Relaxed surfaces of CsHf2Te2O (P4/mmm)

Miller indices refer to the conventional cell with roughly a = 4.3 Å, c = 8.8 Å. A slab's termination, or an adsorbate's site, needn't be the most stable one. Unless it was free, the lattice is the bulk crystal's, which may come from another functional.

A (001) slab with Hf2Te4O2 beyond the crystal's formula (2 Cs, 6 Hf, 4 O and 8 Te atoms), relaxed in r2SCAN+rVV10:
20
Lattice="4.312 0 0 0 8.624 0 0 0 29.2641" pbc="T T F"
Te 2.156 2.166 8.346
Te 2.156 6.458 8.346
Hf 2.156 4.312 10.238
Hf 0 1.925 10.279
O 0 4.312 10.32
Hf 0 6.699 10.279
O 0 0 10.406
Te 2.156 2.219 12.318
Te 2.156 6.405 12.318
Cs 0 0 14.566
Cs 0 4.312 14.698
Te 2.156 2.093 16.946
Te 2.156 6.531 16.946
O 0 0 18.944
O 0 4.312 18.858
Hf 2.156 0 19.026
Hf 0 2.387 18.985
Hf 0 6.237 18.985
Te 2.156 2.146 20.918
Te 2.156 6.479 20.918

A (001) slab (4 Cs, 8 Hf, 4 O and 8 Te atoms), relaxed in r2SCAN+rVV10:
24
Lattice="6.0981 0 0 0 6.0981 0 0 0 33.9309" pbc="T T F"
Cs 0 0 8.477
Te 3.049 0 10.508
Te 0 3.049 10.508
O 0 0 12.577
Hf 1.526 1.526 12.564
Hf 4.572 1.526 12.564
O 3.049 3.049 12.586
Hf 1.526 4.572 12.564
Hf 4.572 4.572 12.564
Te 3.049 0 14.628
Te 0 3.049 14.628
Cs 0 0 16.965
Cs 3.049 3.049 16.965
Te 3.049 0 19.303
Te 0 3.049 19.303
O 3.049 3.049 21.345
O 0 0 21.354
Hf 1.526 1.526 21.367
Hf 4.572 1.526 21.367
Hf 1.526 4.572 21.367
Hf 4.572 4.572 21.367
Te 3.049 0 23.423
Te 0 3.049 23.423
Cs 0 0 25.454

A (001) slab with Hf2Te2O beyond the crystal's formula (1 Cs, 4 Hf, 2 O and 4 Te atoms), relaxed in r2SCAN+rVV10:
11
Lattice="4.312 0 0 0 4.312 0 0 0 29.2641" pbc="T T F"
Te 2.156 2.156 8.232
Hf 2.156 0 10.253
Hf 0 2.156 10.253
O 0 0 10.396
Te 2.156 2.156 12.322
Cs 0 0 14.632
Te 2.156 2.156 16.943
O 0 0 18.868
Hf 2.156 0 19.011
Hf 0 2.156 19.011
Te 2.156 2.156 21.033
